Relaxed surfaces of VFe3Al2 (P-3m1)

Miller indices refer to the conventional cell with roughly a = 4.0 Å, c = 4.9 Å. A slab's termination, or an adsorbate's site, needn't be the most stable one. Unless it was free, the lattice is the bulk crystal's, which may come from another functional.

A (0001) slab (8 Al, 12 Fe and 4 V atoms, net moment 9.8 μB), relaxed in RPBE:
24
Lattice="4.0624 0 0 0 7.0389 0 0 0 24.5705" pbc="T T F"
Fe 2.031 3.459 7.541
Al 0 4.913 8.02
Al 2.031 0.977 8.059
Fe 0 2.42 8.811
Fe 2.031 5.79 9.014
V 0 7.033 9.725
V 2.031 3.527 9.879
Fe 2.031 1.169 10.56
Fe 0 4.691 10.579
Al 0 2.343 11.448
Al 2.031 5.872 11.485
Fe 0 0.014 12.245
Fe 2.031 3.509 12.325
Al 2.031 1.18 13.123
Al 0 4.69 13.086
Fe 0 2.354 14.01
Fe 2.031 5.871 13.991
V 0 7.035 14.692
V 2.031 3.529 14.846
Fe 0 4.771 15.556
Fe 2.031 1.103 15.76
Al 0 2.546 16.512
Al 2.031 5.649 16.551
Fe 0 0.064 17.029

A (0001) slab with C added as an adsorbate (16 Al, 1 C, 24 Fe and 8 V atoms, net moment 16.8 μB), relaxed in RPBE with the first 30 atoms held:
49
Lattice="-8.1247 0 0 -4.0624 -7.0389 0 0 0 24.5705" pbc="T T F"
Fe -10.156 -3.58 6.291
Fe -6.094 -3.58 6.291
Al -10.156 -6.061 6.809
Al -6.094 -6.061 6.809
Al -8.125 -2.126 6.77
Al -4.062 -2.126 6.77
Fe -8.125 -4.618 7.561
Fe -4.062 -4.618 7.561
Fe -6.094 -1.249 7.764
Fe -2.031 -1.249 7.764
V -8.125 -0.006 8.475
V -4.062 -0.006 8.475
V -6.094 -3.512 8.629
V -2.031 -3.512 8.629
Fe -10.156 -5.87 9.31
Fe -6.094 -5.87 9.31
Fe -8.125 -2.348 9.329
Fe -4.062 -2.348 9.329
Al -8.125 -4.696 10.198
Al -4.062 -4.696 10.198
Al -6.094 -1.167 10.235
Al -2.031 -1.167 10.235
Fe -8.125 -7.025 10.995
Fe -4.062 -7.025 10.995
Fe -10.156 -3.53 11.075
Fe -6.094 -3.53 11.075
Al -8.125 -2.349 11.836
Al -4.062 -2.349 11.836
Al -10.156 -5.859 11.873
Al -6.094 -5.859 11.873
Fe -8.132 -4.692 12.741
Fe -4.055 -4.692 12.741
Fe -2.031 -1.16 12.744
Fe -6.093 -1.167 12.772
V -4.05 -0.009 13.447
V -0.012 -0.009 13.447
V -6.093 -3.553 13.528
V -2.031 -3.487 13.607
Fe -8.147 -2.291 14.314
Fe -4.04 -2.291 14.314
Fe -10.156 -5.893 14.491
Fe -6.093 -5.947 14.45
Al -8.039 -4.543 15.201
Al -4.147 -4.543 15.201
Al -2.031 -1.302 15.3
Al -6.093 -1.738 15.403
Fe -12.012 -7.029 15.808
Fe -8.299 -7.03 15.808
C -10.156 -6.843 16.069

A (0001) slab with C added as an adsorbate (16 Al, 1 C, 24 Fe and 8 V atoms, net moment 17.5 μB), relaxed in RPBE with the first 30 atoms held:
49
Lattice="-8.1247 0 0 -4.0624 -7.0389 0 0 0 24.5705" pbc="T T F"
Fe -10.156 -3.58 6.291
Fe -6.094 -3.58 6.291
Al -10.156 -6.061 6.809
Al -6.094 -6.061 6.809
Al -8.125 -2.126 6.77
Al -4.062 -2.126 6.77
Fe -8.125 -4.618 7.561
Fe -4.062 -4.618 7.561
Fe -6.094 -1.249 7.764
Fe -2.031 -1.249 7.764
V -8.125 -0.006 8.475
V -4.062 -0.006 8.475
V -6.094 -3.512 8.629
V -2.031 -3.512 8.629
Fe -10.156 -5.87 9.31
Fe -6.094 -5.87 9.31
Fe -8.125 -2.348 9.329
Fe -4.062 -2.348 9.329
Al -8.125 -4.696 10.198
Al -4.062 -4.696 10.198
Al -6.094 -1.167 10.235
Al -2.031 -1.167 10.235
Fe -8.125 -7.025 10.995
Fe -4.062 -7.025 10.995
Fe -10.156 -3.53 11.075
Fe -6.094 -3.53 11.075
Al -8.125 -2.349 11.836
Al -4.062 -2.349 11.836
Al -10.156 -5.859 11.873
Al -6.094 -5.859 11.873
Fe -4.062 -4.69 12.721
Fe -6.075 -1.164 12.742
Fe -2.05 -1.164 12.742
Fe -8.125 -4.695 12.787
V -4.062 -6.988 13.432
V -4.062 -0.018 13.488
V -10.142 -3.512 13.558
V -6.107 -3.512 13.558
Fe -4.062 -2.419 14.285
Fe -8.125 -2.169 14.322
Fe -10.101 -5.879 14.509
Fe -6.148 -5.879 14.509
Al -4.062 -4.603 15.21
Al -8.125 -4.311 15.294
Al -6.06 -1.299 15.275
Al -2.065 -1.299 15.275
C -4.062 -1.393 15.73
Fe -4.062 -7.011 15.767
Fe -8.125 -6.637 16.005

A (0001) slab with O added as an adsorbate (16 Al, 24 Fe, 1 O and 8 V atoms, net moment 18.7 μB), relaxed in RPBE with the first 30 atoms held:
49
Lattice="-8.1247 0 0 -4.0624 -7.0389 0 0 0 24.5705" pbc="T T F"
Fe -10.156 -3.58 6.291
Fe -6.094 -3.58 6.291
Al -10.156 -6.061 6.809
Al -6.094 -6.061 6.809
Al -8.125 -2.126 6.77
Al -4.062 -2.126 6.77
Fe -8.125 -4.618 7.561
Fe -4.062 -4.618 7.561
Fe -6.094 -1.249 7.764
Fe -2.031 -1.249 7.764
V -8.125 -0.006 8.475
V -4.062 -0.006 8.475
V -6.094 -3.512 8.629
V -2.031 -3.512 8.629
Fe -10.156 -5.87 9.31
Fe -6.094 -5.87 9.31
Fe -8.125 -2.348 9.329
Fe -4.062 -2.348 9.329
Al -8.125 -4.696 10.198
Al -4.062 -4.696 10.198
Al -6.094 -1.167 10.235
Al -2.031 -1.167 10.235
Fe -8.125 -7.025 10.995
Fe -4.062 -7.025 10.995
Fe -10.156 -3.53 11.075
Fe -6.094 -3.53 11.075
Al -8.125 -2.349 11.836
Al -4.062 -2.349 11.836
Al -10.156 -5.859 11.873
Al -6.094 -5.859 11.873
Fe -2.031 -1.158 12.731
Fe -8.127 -4.688 12.752
Fe -4.06 -4.688 12.752
Fe -6.094 -1.151 12.772
V -4.042 -0.016 13.432
V -0.02 -0.016 13.433
V -6.094 -3.535 13.53
V -2.031 -3.495 13.618
Fe -8.143 -2.258 14.287
Fe -4.044 -2.257 14.287
Fe -6.094 -5.936 14.502
Fe -10.156 -5.912 14.553
Al -8.029 -4.456 15.23
Al -4.158 -4.455 15.23
Al -6.094 -1.628 15.329
Al -2.031 -1.322 15.275
Fe -8.183 -6.927 15.824
Fe -4.004 -6.926 15.824
O -6.094 -0.068 16.293

A (0001) slab with O added as an adsorbate (16 Al, 24 Fe, 1 O and 8 V atoms, net moment 18.6 μB), relaxed in RPBE with the first 30 atoms held:
49
Lattice="-8.1247 0 0 -4.0624 -7.0389 0 0 0 24.5705" pbc="T T F"
Fe -10.156 -3.58 6.291
Fe -6.094 -3.58 6.291
Al -10.156 -6.061 6.809
Al -6.094 -6.061 6.809
Al -8.125 -2.126 6.77
Al -4.062 -2.126 6.77
Fe -8.125 -4.618 7.561
Fe -4.062 -4.618 7.561
Fe -6.094 -1.249 7.764
Fe -2.031 -1.249 7.764
V -8.125 -0.006 8.475
V -4.062 -0.006 8.475
V -6.094 -3.512 8.629
V -2.031 -3.512 8.629
Fe -10.156 -5.87 9.31
Fe -6.094 -5.87 9.31
Fe -8.125 -2.348 9.329
Fe -4.062 -2.348 9.329
Al -8.125 -4.696 10.198
Al -4.062 -4.696 10.198
Al -6.094 -1.167 10.235
Al -2.031 -1.167 10.235
Fe -8.125 -7.025 10.995
Fe -4.062 -7.025 10.995
Fe -10.156 -3.53 11.075
Fe -6.094 -3.53 11.075
Al -8.125 -2.349 11.836
Al -4.062 -2.349 11.836
Al -10.156 -5.859 11.873
Al -6.094 -5.859 11.873
Fe -6.094 -1.159 12.729
Fe -2.023 -1.173 12.736
Fe -8.129 -4.687 12.757
Fe -4.054 -4.699 12.796
V -8.134 -0.031 13.418
V -4.063 -0.012 13.434
V -6.101 -3.505 13.551
V -2.023 -3.489 13.56
Fe -8.12 -2.266 14.31
Fe -4.041 -2.259 14.285
Fe -6.088 -5.976 14.482
Fe -10.155 -5.895 14.677
Al -8.016 -4.483 15.246
Al -4.214 -4.366 15.312
Al -6.066 -1.445 15.259
Al -2.027 -1.437 15.305
Fe -8.086 -6.99 15.756
Fe -8.115 -0.022 15.795
O -3.172 -5.467 16.276

A (0001) slab with O added as an adsorbate (16 Al, 24 Fe, 1 O and 8 V atoms, net moment 19.5 μB), relaxed in RPBE with the first 30 atoms held:
49
Lattice="-8.1247 0 0 -4.0624 -7.0389 0 0 0 24.5705" pbc="T T F"
Fe -10.156 -3.58 6.291
Fe -6.094 -3.58 6.291
Al -10.156 -6.061 6.809
Al -6.094 -6.061 6.809
Al -8.125 -2.126 6.77
Al -4.062 -2.126 6.77
Fe -8.125 -4.618 7.561
Fe -4.062 -4.618 7.561
Fe -6.094 -1.249 7.764
Fe -2.031 -1.249 7.764
V -8.125 -0.006 8.475
V -4.062 -0.006 8.475
V -6.094 -3.512 8.629
V -2.031 -3.512 8.629
Fe -10.156 -5.87 9.31
Fe -6.094 -5.87 9.31
Fe -8.125 -2.348 9.329
Fe -4.062 -2.348 9.329
Al -8.125 -4.696 10.198
Al -4.062 -4.696 10.198
Al -6.094 -1.167 10.235
Al -2.031 -1.167 10.235
Fe -8.125 -7.025 10.995
Fe -4.062 -7.025 10.995
Fe -10.156 -3.53 11.075
Fe -6.094 -3.53 11.075
Al -8.125 -2.349 11.836
Al -4.062 -2.349 11.836
Al -10.156 -5.859 11.873
Al -6.094 -5.859 11.873
Fe -6.091 -1.168 12.736
Fe -2.036 -1.169 12.737
Fe -8.126 -4.691 12.833
Fe -4.062 -4.68 12.752
V -4.063 -7.033 13.449
V -4.062 -0.03 13.458
V -6.086 -3.509 13.584
V -2.039 -3.505 13.582
Fe -4.062 -2.283 14.301
Fe -8.127 -2.234 14.305
Fe -10.179 -5.959 14.479
Fe -6.075 -5.963 14.472
Al -4.072 -4.515 15.247
Al -6.072 -1.411 15.295
Al -2.056 -1.411 15.299
Al -8.111 -4.335 15.371
Fe -8.126 -6.993 15.848
Fe -4.065 -7.025 15.787
O -8.182 -5.444 16.742

A (0001) slab (16 Al, 24 Fe and 8 V atoms, net moment 19.6 μB), relaxed in RPBE with the first 30 atoms held:
48
Lattice="-8.1247 0 0 -4.0624 -7.0389 0 0 0 24.5705" pbc="T T F"
Fe -10.156 -3.58 6.291
Fe -6.094 -3.58 6.291
Al -10.156 -6.061 6.809
Al -6.094 -6.061 6.809
Al -8.125 -2.126 6.77
Al -4.062 -2.126 6.77
Fe -8.125 -4.618 7.561
Fe -4.062 -4.618 7.561
Fe -6.094 -1.249 7.764
Fe -2.031 -1.249 7.764
V -8.125 -0.006 8.475
V -4.062 -0.006 8.475
V -6.094 -3.512 8.629
V -2.031 -3.512 8.629
Fe -10.156 -5.87 9.31
Fe -6.094 -5.87 9.31
Fe -8.125 -2.348 9.329
Fe -4.062 -2.348 9.329
Al -8.125 -4.696 10.198
Al -4.062 -4.696 10.198
Al -6.094 -1.167 10.235
Al -2.031 -1.167 10.235
Fe -8.125 -7.025 10.995
Fe -4.062 -7.025 10.995
Fe -10.156 -3.53 11.075
Fe -6.094 -3.53 11.075
Al -8.125 -2.349 11.836
Al -4.062 -2.349 11.836
Al -10.156 -5.859 11.873
Al -6.094 -5.859 11.873
Fe -6.094 -1.167 12.742
Fe -2.031 -1.169 12.74
Fe -8.125 -4.685 12.76
Fe -4.062 -4.685 12.76
V -8.125 -0.006 13.442
V -4.062 -0.006 13.442
V -6.094 -3.51 13.597
V -2.031 -3.511 13.598
Fe -8.125 -2.268 14.306
Fe -4.062 -2.268 14.307
Fe -10.156 -5.939 14.51
Fe -6.094 -5.937 14.511
Al -8.125 -4.495 15.261
Al -4.062 -4.495 15.261
Al -6.094 -1.392 15.299
Al -2.031 -1.388 15.299
Fe -8.126 -6.977 15.78
Fe -4.061 -6.977 15.779
